Relaxed structures: I4/mcm Nb5Si3(110) on Fm-3m BaTe(100)

2 cells of Nb5Si3(110) on 3 of BaTe(100), with [001] along [011]; the film is strained by +5.0% and −1.7% in the plane and −0.7% along its normal. The learned potential PET-MAD placed the film on the substrate, for up to three pairs of terminations. DFT then relaxed up to 6 Å on each side of the interface, with the rest of the substrate held and the rest of the film rigid, and the same atoms of each slab alone.

The interface (18 Ba, 40 Nb, 24 Si and 18 Te atoms), relaxed in r2SCAN+rVV10:
100
Lattice="4.9642 0 0 0 14.8927 0 0 0 46.08" pbc="T T F"
Te 0.005 0.005 6.769
Ba 2.488 2.485 6.848
Te 0.005 4.969 6.769
Ba 2.488 7.449 6.848
Te 0.005 9.933 6.769
Ba 2.488 12.414 6.848
Ba 0.006 0.006 10.249
Ba 0.006 4.97 10.249
Ba 0.006 9.934 10.249
Te 2.486 2.488 10.27
Te 2.486 7.453 10.27
Te 2.486 12.417 10.27
Te 0 0 13.772
Ba 2.482 2.482 13.772
Te 0 4.964 13.772
Ba 2.482 7.446 13.772
Te 0 9.928 13.772
Ba 2.482 12.411 13.772
Ba 0 0 17.282
Te 2.482 2.482 17.282
Ba 0 4.964 17.282
Te 2.482 7.446 17.282
Ba 0 9.928 17.282
Te 2.482 12.411 17.282
Te 0 9.899 20.592
Ba 2.482 7.446 20.698
Ba 2.482 12.438 20.751
Te 0 0.047 20.933
Ba 2.482 2.509 20.923
Te 0 5.004 20.895
Ba 0.001 9.904 23.884
Te 2.483 12.026 24.17
Ba 0.002 5.392 24.48
Ba 0 14.395 24.544
Te 2.484 2.87 25.024
Te 2.483 7.87 25.134
Nb 2.483 10.398 26.795
Nb 0.001 2.768 26.9
Nb 0.001 8.271 26.882
Nb 2.483 0.829 27.013
Si 2.483 13.077 27.471
Si 0.001 5.54 27.617
Nb 2.483 4.046 27.918
Nb 2.483 7.085 27.949
Nb 0.001 11.481 27.942
Nb 0.001 14.586 28.029
Si 1.25 9.308 28.866
Si 3.716 9.308 28.867
Si 1.241 1.889 28.951
Si 3.725 1.889 28.951
Nb 0.001 4.076 29.848
Nb 0.001 7.118 29.817
Nb 2.483 11.515 29.803
Nb 2.483 14.537 29.832
Si 2.483 5.572 30.073
Si 0.001 13 30.087
Nb 0.002 10.35 30.941
Nb 0.001 0.787 30.991
Nb 2.484 2.943 30.984
Nb 2.483 8.254 30.955
Si 2.482 0.578 32.406
Si 0.003 3.156 32.407
Nb 1.234 5.591 32.406
Nb 3.733 5.59 32.406
Si 4.964 8.024 32.406
Si 2.485 10.603 32.407
Nb 1.251 13.037 32.406
Nb 3.716 13.038 32.406
Nb 0.001 0.796 33.837
Nb 2.483 2.94 33.838
Nb 2.483 8.242 33.837
Nb 0.001 10.386 33.838
Si 2.484 5.591 34.743
Si 0.002 13.038 34.743
Nb 0.003 4.022 34.934
Nb 0.001 7.163 34.934
Nb 2.485 11.469 34.934
Nb 2.483 14.609 34.934
Si 1.24 1.867 35.965
Si 3.724 1.867 35.966
Si 1.242 9.314 35.966
Si 3.722 9.314 35.965
Nb 2.482 4.077 36.84
Nb 2.48 7.104 36.842
Nb 0 11.524 36.84
Nb 4.962 14.55 36.842
Si 4.962 5.593 37.041
Si 2.48 13.039 37.041
Nb 2.483 0.801 38.111
Nb 0.001 2.941 38.11
Nb 0.001 8.247 38.111
Nb 2.483 10.387 38.11
Si 4.963 0.507 39.335
Si 2.482 3.234 39.334
Nb 1.242 5.591 39.285
Nb 3.725 5.593 39.289
Si 2.481 7.953 39.335
Si 0 10.68 39.334
Nb 1.243 13.039 39.289
Nb 3.725 13.037 39.285

The strained slab of I4/mcm Nb5Si3(110) alone (40 Nb and 24 Si atoms), relaxed in r2SCAN+rVV10:
64
Lattice="4.9642 0 0 0 14.8927 0 0 0 25.6" pbc="T T F"
Nb 2.484 0.913 6.589
Nb 0.002 2.805 6.589
Nb 0.002 8.359 6.589
Nb 2.484 10.251 6.589
Si 0.002 5.582 7.121
Si 2.484 13.028 7.121
Nb 2.484 4.019 7.618
Nb 2.484 7.145 7.618
Nb 0.002 11.466 7.618
Nb 0.002 14.592 7.618
Si 1.243 1.859 8.598
Si 3.725 1.859 8.597
Si 1.243 9.305 8.597
Si 3.725 9.306 8.598
Nb 0.002 4.079 9.46
Nb 0.002 7.086 9.459
Nb 2.484 11.525 9.46
Nb 2.484 14.532 9.459
Si 2.484 5.582 9.727
Si 0.002 13.028 9.727
Nb 0.002 0.801 10.64
Nb 2.484 2.917 10.641
Nb 2.484 8.247 10.64
Nb 0.002 10.364 10.641
Si 2.482 0.57 12.062
Si 0.003 3.148 12.063
Nb 1.234 5.583 12.063
Nb 3.733 5.582 12.062
Si 0 8.016 12.062
Si 2.486 10.594 12.063
Nb 1.251 13.028 12.062
Nb 3.716 13.029 12.063
Nb 0.002 0.787 13.494
Nb 2.484 2.932 13.494
Nb 2.484 8.234 13.494
Nb 0.002 10.378 13.494
Si 2.484 5.583 14.4
Si 0.002 13.029 14.4
Nb 0.004 4.014 14.591
Nb 0.002 7.155 14.591
Nb 2.486 11.46 14.591
Nb 2.484 14.601 14.591
Si 1.241 1.859 15.622
Si 3.724 1.859 15.622
Si 1.242 9.305 15.622
Si 3.723 9.305 15.622
Nb 2.483 4.069 16.497
Nb 2.481 7.096 16.499
Nb 0.001 11.515 16.497
Nb 4.963 14.542 16.499
Si 4.962 5.585 16.698
Si 2.48 13.031 16.698
Nb 2.484 0.793 17.768
Nb 0.002 2.933 17.767
Nb 0.002 8.239 17.768
Nb 2.484 10.379 17.767
Nb 1.243 5.583 18.942
Nb 3.726 5.584 18.946
Nb 1.244 13.031 18.946
Nb 3.725 13.029 18.942
Si 4.963 0.499 18.991
Si 2.483 3.226 18.99
Si 2.481 7.945 18.991
Si 0.001 10.672 18.99

The interface (18 Ba, 40 Nb, 24 Si and 18 Te atoms), relaxed in r2SCAN+rVV10:
100
Lattice="4.9642 0 0 0 14.8927 0 0 0 46.08" pbc="T T F"
Te 0.005 0.005 6.583
Te 0.005 4.969 6.583
Te 0.005 9.933 6.583
Ba 2.488 2.485 6.662
Ba 2.488 7.449 6.662
Ba 2.488 12.414 6.662
Ba 0.006 0.006 10.064
Te 2.486 2.488 10.084
Ba 0.006 4.97 10.064
Te 2.486 7.453 10.084
Ba 0.006 9.934 10.064
Te 2.486 12.417 10.084
Te 0 0 13.586
Ba 2.482 2.482 13.586
Te 0 4.964 13.586
Ba 2.482 7.446 13.586
Te 0 9.928 13.586
Ba 2.482 12.411 13.586
Ba 0 0 17.096
Te 2.482 2.482 17.096
Ba 0 4.964 17.096
Te 2.482 7.446 17.096
Ba 0 9.928 17.096
Te 2.482 12.411 17.096
Te 0.019 4.908 20.463
Ba 2.502 7.474 20.483
Te 0.02 9.954 20.576
Ba 2.502 2.456 20.684
Ba 2.501 12.39 20.697
Te 0.019 14.887 20.856
Ba 0.039 5.165 23.805
Te 2.521 7.399 23.817
Ba 0.038 9.611 24.111
Te 2.524 12.116 24.295
Te 2.526 2.802 24.472
Ba 0.038 14.805 24.585
Nb 1.295 11.457 27.047
Nb 3.779 11.458 27.046
Nb 1.278 3.834 27.077
Nb 3.798 3.833 27.077
Si 0.056 6.231 27.193
Si 2.538 9.073 27.162
Si 2.538 13.823 27.246
Si 0.056 1.53 27.348
Nb 2.538 6.534 28.342
Nb 0.056 8.807 28.311
Nb 2.539 1.276 28.441
Nb 0.056 14 28.419
Si 2.539 3.935 29.373
Si 0.056 11.387 29.378
Nb 2.538 9.905 29.64
Nb 0.056 2.465 29.71
Nb 0.057 5.445 29.663
Nb 2.539 12.881 29.667
Si 1.3 0.213 30.537
Si 3.778 0.213 30.538
Si 1.299 7.676 30.474
Si 3.779 7.676 30.473
Nb 2.539 2.372 31.543
Nb 2.539 5.531 31.519
Nb 0.057 9.813 31.523
Nb 0.057 12.947 31.534
Si 0.057 3.964 31.785
Si 2.539 11.378 31.771
Nb 0.058 1.291 32.645
Nb 0.057 6.596 32.644
Nb 2.54 8.738 32.645
Nb 2.539 14.042 32.644
Si 2.541 1.509 34.075
Nb 1.307 3.943 34.075
Nb 3.772 3.944 34.075
Si 2.538 6.377 34.074
Si 0.059 8.955 34.075
Nb 1.29 11.39 34.075
Nb 3.789 11.389 34.075
Si 0.056 13.823 34.074
Nb 0.058 1.319 35.466
Nb 0.059 6.567 35.466
Nb 2.54 8.765 35.466
Nb 2.541 14.014 35.466
Si 0.059 3.942 36.38
Si 2.541 11.388 36.38
Nb 2.542 2.426 36.65
Nb 2.541 5.465 36.648
Nb 0.06 9.872 36.65
Nb 0.059 12.911 36.648
Si 1.298 0.221 37.497
Si 3.779 0.22 37.496
Si 1.297 7.666 37.496
Si 3.78 7.667 37.497
Nb 0.055 2.354 38.505
Nb 0.055 5.532 38.503
Nb 2.537 9.8 38.505
Nb 2.537 12.978 38.503
Si 2.543 3.945 38.981
Si 0.061 11.392 38.981
Nb 2.536 1.135 39.529
Nb 2.536 6.745 39.527
Nb 0.054 8.582 39.529
Nb 0.054 14.191 39.527

The strained slab of I4/mcm Nb5Si3(110) alone (40 Nb and 24 Si atoms), relaxed in r2SCAN+rVV10:
64
Lattice="4.9642 0 0 0 14.8927 0 0 0 25.6" pbc="T T F"
Si 0.075 1.594 6.629
Nb 1.329 3.932 6.638
Nb 3.786 3.932 6.638
Si 0.075 6.271 6.629
Si 2.558 9.041 6.629
Nb 1.304 11.379 6.639
Nb 3.812 11.379 6.638
Si 2.558 13.717 6.629
Nb 2.557 1.306 7.799
Nb 2.557 6.558 7.799
Nb 0.075 8.753 7.799
Nb 0.075 14.004 7.799
Si 2.558 3.932 8.909
Si 0.075 11.378 8.909
Nb 0.075 2.446 9.12
Nb 0.075 5.418 9.12
Nb 2.558 9.893 9.12
Nb 2.558 12.864 9.12
Si 1.316 0.209 9.949
Si 3.799 0.209 9.949
Si 1.316 7.656 9.949
Si 3.798 7.655 9.949
Nb 2.557 2.346 10.993
Nb 2.557 5.518 10.992
Nb 0.075 9.792 10.993
Nb 0.075 12.965 10.992
Si 0.075 3.932 11.233
Si 2.557 11.378 11.233
Nb 0.076 1.28 12.099
Nb 0.075 6.584 12.098
Nb 2.558 8.726 12.099
Nb 2.557 14.031 12.098
Si 2.559 1.498 13.529
Nb 1.325 3.932 13.529
Nb 3.79 3.933 13.529
Si 2.556 6.365 13.528
Si 0.077 8.944 13.529
Nb 1.308 11.379 13.529
Nb 3.807 11.378 13.529
Si 0.074 13.812 13.528
Nb 0.076 1.307 14.92
Nb 0.077 6.556 14.92
Nb 2.558 8.754 14.92
Nb 2.559 14.002 14.92
Si 0.077 3.931 15.834
Si 2.559 11.377 15.834
Nb 2.56 2.415 16.104
Nb 2.559 5.454 16.102
Nb 0.078 9.861 16.104
Nb 0.077 12.9 16.102
Si 1.316 0.21 16.951
Si 3.797 0.208 16.95
Si 1.315 7.655 16.95
Si 3.798 7.656 16.951
Nb 0.073 2.342 17.959
Nb 0.073 5.521 17.957
Nb 2.555 9.789 17.959
Nb 2.555 12.967 17.957
Si 2.561 3.934 18.435
Si 0.079 11.381 18.435
Nb 2.554 1.124 18.983
Nb 2.554 6.734 18.981
Nb 0.072 8.571 18.983
Nb 0.072 14.18 18.981

The interface (18 Ba, 40 Nb, 24 Si and 18 Te atoms), relaxed in r2SCAN+rVV10:
100
Lattice="4.9642 0 0 0 14.8927 0 0 0 48" pbc="T T F"
Te 0.005 0.005 7.403
Te 0.005 4.969 7.403
Te 0.005 9.933 7.403
Ba 2.488 2.485 7.483
Ba 2.488 7.449 7.483
Ba 2.488 12.414 7.483
Ba 0.006 0.006 10.884
Te 2.486 2.488 10.905
Ba 0.006 4.97 10.884
Te 2.486 7.453 10.905
Ba 0.006 9.934 10.884
Te 2.486 12.417 10.905
Te 0 0 14.406
Ba 2.482 2.482 14.406
Te 0 4.964 14.406
Ba 2.482 7.446 14.406
Te 0 9.928 14.406
Ba 2.482 12.411 14.406
Ba 0 0 17.916
Te 2.482 2.482 17.916
Ba 0 4.964 17.916
Te 2.482 7.446 17.916
Ba 0 9.928 17.916
Te 2.482 12.411 17.916
Ba 2.498 2.474 21.42
Te 0.016 4.949 21.442
Ba 2.498 7.425 21.42
Ba 2.5 12.396 21.361
Te 0.017 9.983 21.478
Te 0.017 14.808 21.472
Te 2.516 2.402 24.782
Te 2.516 7.459 24.782
Ba 0.054 9.932 25.041
Ba 0.054 14.821 25.032
Ba 0.027 4.932 25.071
Te 2.545 12.369 25.958
Si 1.346 1.288 27.707
Si 3.84 1.288 27.717
Si 1.345 8.537 27.703
Si 3.84 8.537 27.713
Nb 2.586 10.773 28.537
Nb 2.586 13.946 28.538
Nb 0.111 3.393 28.738
Si 2.592 4.913 28.713
Nb 0.11 6.434 28.739
Si 0.1 12.358 28.808
Nb 0.109 0.084 29.722
Nb 2.589 2.307 29.746
Nb 2.589 7.52 29.744
Nb 0.109 9.741 29.721
Si 2.59 9.934 31.108
Nb 1.355 12.359 31.141
Nb 3.822 12.359 31.143
Si 2.589 14.784 31.109
Si 0.109 2.472 31.17
Nb 1.338 4.913 31.154
Nb 3.843 4.913 31.155
Si 0.108 7.354 31.17
Nb 0.105 0.108 32.571
Nb 2.591 2.237 32.588
Nb 2.589 7.589 32.588
Nb 0.107 9.718 32.57
Si 2.589 4.913 33.483
Si 0.107 12.36 33.483
Nb 0.11 3.369 33.684
Nb 0.105 6.458 33.684
Nb 2.592 10.815 33.684
Nb 2.587 13.904 33.684
Si 1.347 1.191 34.667
Si 3.83 1.189 34.669
Si 1.348 8.636 34.669
Si 3.829 8.637 34.667
Nb 2.592 3.368 35.652
Nb 2.587 6.458 35.652
Nb 0.11 10.814 35.652
Nb 0.105 13.905 35.652
Si 0.103 4.913 35.842
Si 2.586 12.359 35.842
Nb 2.587 0.119 36.77
Nb 0.106 2.261 36.774
Nb 0.105 7.566 36.77
Nb 2.588 9.707 36.774
Si 2.588 2.479 38.194
Nb 1.351 4.913 38.165
Nb 3.821 4.913 38.165
Si 2.583 7.344 38.193
Si 0.106 9.925 38.194
Nb 1.339 12.359 38.165
Nb 3.833 12.359 38.165
Si 0.101 14.791 38.193
Nb 2.591 0.02 39.526
Nb 0.108 2.36 39.529
Nb 0.108 7.466 39.526
Nb 2.591 9.806 39.529
Nb 2.587 3.557 40.551
Si 0.107 4.913 40.584
Nb 2.581 6.285 40.552
Nb 0.105 11.003 40.551
Si 2.59 12.359 40.584
Nb 0.099 13.731 40.552

The strained slab of I4/mcm Nb5Si3(110) alone (40 Nb and 24 Si atoms), relaxed in r2SCAN+rVV10:
64
Lattice="4.9642 0 0 0 14.8927 0 0 0 25.92" pbc="T T F"
Si 1.354 1.191 6.484
Si 3.835 1.191 6.484
Si 1.353 8.637 6.484
Si 3.836 8.637 6.484
Nb 0.113 3.361 7.51
Si 2.595 4.914 7.535
Nb 0.112 6.466 7.51
Nb 2.595 10.808 7.51
Si 0.113 12.36 7.535
Nb 2.595 13.913 7.51
Nb 0.113 0.069 8.54
Nb 2.595 2.313 8.54
Nb 2.595 7.515 8.54
Nb 0.113 9.76 8.54
Si 0.113 2.471 9.962
Nb 1.34 4.914 9.96
Nb 3.849 4.914 9.96
Si 0.112 7.357 9.962
Si 2.595 9.918 9.962
Nb 1.367 12.361 9.96
Nb 3.822 12.361 9.959
Si 2.594 14.803 9.962
Nb 0.111 0.127 11.399
Nb 2.595 2.256 11.399
Nb 2.594 7.573 11.399
Nb 0.113 9.702 11.399
Si 2.594 4.914 12.299
Si 0.112 12.361 12.299
Nb 0.115 3.37 12.499
Nb 0.11 6.459 12.5
Nb 2.597 10.816 12.499
Nb 2.592 13.905 12.5
Si 1.352 1.192 13.483
Si 3.835 1.19 13.484
Si 1.353 8.637 13.484
Si 3.834 8.638 13.483
Nb 2.597 3.369 14.468
Nb 2.592 6.459 14.468
Nb 0.115 10.815 14.468
Nb 0.11 13.906 14.468
Si 0.108 4.914 14.657
Si 2.591 12.361 14.657
Nb 2.592 0.12 15.586
Nb 0.111 2.262 15.589
Nb 0.11 7.567 15.586
Nb 2.593 9.709 15.589
Si 2.593 2.48 17.009
Nb 1.356 4.914 16.98
Nb 3.826 4.914 16.981
Si 2.588 7.345 17.009
Si 0.111 9.926 17.009
Nb 1.344 12.361 16.981
Nb 3.838 12.36 16.98
Si 0.106 14.792 17.009
Nb 2.595 0.021 18.342
Nb 0.114 2.361 18.345
Nb 0.113 7.467 18.342
Nb 2.596 9.807 18.345
Nb 2.592 3.558 19.366
Si 0.112 4.914 19.4
Nb 2.586 6.286 19.367
Nb 0.11 11.004 19.366
Si 2.595 12.36 19.4
Nb 0.104 13.733 19.367
